Relaxed structures: Fm-3m NbN(100) on R-3m Bi2Te2Se(0001)

5 cells of NbN(100) on 3 of Bi2Te2Se(0001), with [001] along [1-210]; the film is strained by +1.6% and −2.2% in the plane and +0.4% along its normal. The learned potential PET-MAD placed the film on the substrate, for up to three pairs of terminations. DFT then relaxed up to 6 Å on each side of the interface, with the rest of the substrate held and the rest of the film rigid, and the same atoms of each slab alone.

The interface (18 Bi, 30 N, 30 Nb, 9 Se and 18 Te atoms), relaxed in r2SCAN+rVV10:
105
Lattice="4.3063 0 0 -2.1532 11.1881 0 0 0 56" pbc="T T F"
Te 0.008 0.005 6.996
Te 2.162 3.734 6.996
Te 0.008 7.463 6.996
Bi 2.159 1.248 8.751
Bi 0.006 4.977 8.751
Bi 2.159 8.707 8.751
Se 0.005 2.49 10.602
Se 2.158 6.219 10.602
Se 0.005 9.948 10.602
Bi 0 0 12.439
Bi 2.153 3.729 12.439
Bi 0 7.459 12.439
Te 2.153 1.243 14.197
Te 0 4.973 14.197
Te 2.153 8.702 14.197
Te 0 2.486 17.302
Te 2.153 6.216 17.302
Te 0 9.945 17.302
Bi 0 0 19.061
Bi 2.153 3.729 19.061
Bi 0 7.459 19.061
Se 2.153 1.243 20.907
Se 0 4.973 20.907
Se 2.153 8.702 20.907
Bi 0 2.486 22.754
Bi 2.153 6.216 22.754
Bi 0 9.945 22.754
Te 0 0 24.512
Te 2.153 3.729 24.512
Te 0 7.459 24.512
Te 2.153 1.243 27.617
Te 0 4.973 27.617
Te 2.153 8.702 27.617
Bi 0 2.486 29.375
Bi 2.153 6.216 29.375
Bi 0 9.945 29.375
Se 2.143 3.74 31.206
Se 2.155 11.157 31.288
Se -0.003 7.51 31.352
Bi -0.007 4.97 32.995
Bi 2.149 1.234 33.056
Bi 2.148 8.717 33.102
Te -0.001 2.475 34.821
Te 2.134 6.123 34.802
Te 0 10.076 34.895
N 0.023 4.417 37.61
N 0.032 8.705 37.745
N 2.178 2.115 37.754
N 2.182 6.681 37.794
N -2.128 11.139 37.759
Nb 0.025 2.29 37.868
Nb 0.025 10.912 37.907
Nb 2.176 4.476 37.971
Nb 0.03 6.534 37.967
Nb 2.184 8.902 37.991
Nb 2.176 2.192 39.908
Nb 0.03 4.234 39.909
N 0.025 2.007 40.043
Nb 2.182 6.431 39.962
Nb 0.029 8.967 39.972
Nb 2.178 10.904 39.952
N 2.177 0.009 40.081
N 0.028 6.619 40.059
N 2.182 8.658 40.075
N 2.183 4.316 40.155
N 2.189 2.234 42.186
N 0.025 4.398 42.173
N 2.178 6.667 42.19
N 0.031 8.93 42.201
N -2.129 11.108 42.196
Nb 0.034 2.159 42.34
Nb 2.187 8.891 42.321
Nb 2.177 0.033 42.354
Nb 2.183 4.486 42.376
Nb 0.026 6.694 42.356
N 0.027 1.807 44.432
Nb 2.18 1.807 44.432
Nb 0.027 4.045 44.432
N 2.18 4.045 44.432
N 0.027 6.282 44.432
Nb 2.18 6.282 44.432
Nb 0.027 8.52 44.432
N 2.18 8.52 44.432
N 0.027 10.757 44.432
Nb 2.18 10.757 44.432
N 2.181 1.815 46.597
N 0.028 4.052 46.597
N 2.181 6.29 46.597
N 0.028 8.527 46.597
N 2.181 10.765 46.597
Nb 0.029 1.815 46.792
Nb 2.183 4.052 46.792
Nb 0.029 6.29 46.792
Nb 2.183 8.527 46.792
Nb 0.029 10.765 46.792
Nb 2.188 1.807 48.714
Nb 0.034 4.045 48.714
Nb 2.188 6.282 48.714
Nb 0.035 8.52 48.714
Nb 2.188 10.758 48.714
N 0.036 1.809 48.994
N 2.189 4.047 48.994
N 0.036 6.284 48.994
N 2.189 8.522 48.994
N 0.036 10.759 48.994

The strained slab of Fm-3m NbN(100) alone (30 N and 30 Nb atoms), relaxed in r2SCAN+rVV10:
60
Lattice="4.3063 0 0 -2.1532 11.1881 0 0 0 25.6" pbc="T T F"
N 2.017 1.921 7.06
N -0.131 4.052 7.118
N 2.012 10.83 7.128
N 2.017 6.356 7.182
N -0.134 8.563 7.236
Nb -0.133 1.857 7.467
Nb 2.021 4.119 7.474
Nb -0.137 6.248 7.48
Nb 2.02 8.63 7.49
Nb -0.14 10.967 7.487
Nb 2.011 1.785 9.392
Nb -0.164 4.159 9.432
Nb 2.045 10.623 9.436
N -0.14 1.841 9.539
Nb 2.038 6.153 9.47
Nb -0.178 8.633 9.477
N 1.986 3.956 9.569
N -0.117 6.407 9.581
N 1.977 8.404 9.569
N -0.105 10.821 9.617
N 2.016 1.948 11.634
N -0.134 4.188 11.668
N 2.013 6.364 11.669
N -0.125 8.701 11.69
N 2.016 10.839 11.671
Nb -0.135 1.941 11.82
Nb 2.022 4.152 11.813
Nb -0.14 6.474 11.831
Nb 2.029 8.594 11.816
Nb -0.133 10.966 11.854
N -0.141 1.56 13.913
Nb 2.012 1.56 13.913
Nb -0.141 3.798 13.913
N 2.012 3.798 13.913
N -0.141 6.035 13.913
Nb 2.012 6.035 13.913
Nb -0.141 8.273 13.913
N 2.012 8.273 13.913
N -0.141 10.511 13.913
Nb 2.012 10.511 13.913
N 2.013 1.568 16.079
N -0.14 3.805 16.079
N 2.013 6.043 16.079
N -0.14 8.281 16.079
N 2.013 10.518 16.079
Nb -0.139 1.568 16.274
Nb 2.014 3.806 16.274
Nb -0.139 6.043 16.274
Nb 2.014 8.281 16.274
Nb -0.139 10.518 16.274
Nb 2.019 1.56 18.196
Nb -0.134 3.798 18.196
Nb 2.019 6.036 18.196
Nb -0.134 8.273 18.196
Nb 2.019 10.511 18.196
N -0.133 1.562 18.475
N 2.021 3.8 18.475
N -0.133 6.037 18.475
N 2.021 8.275 18.475
N -0.133 10.513 18.475
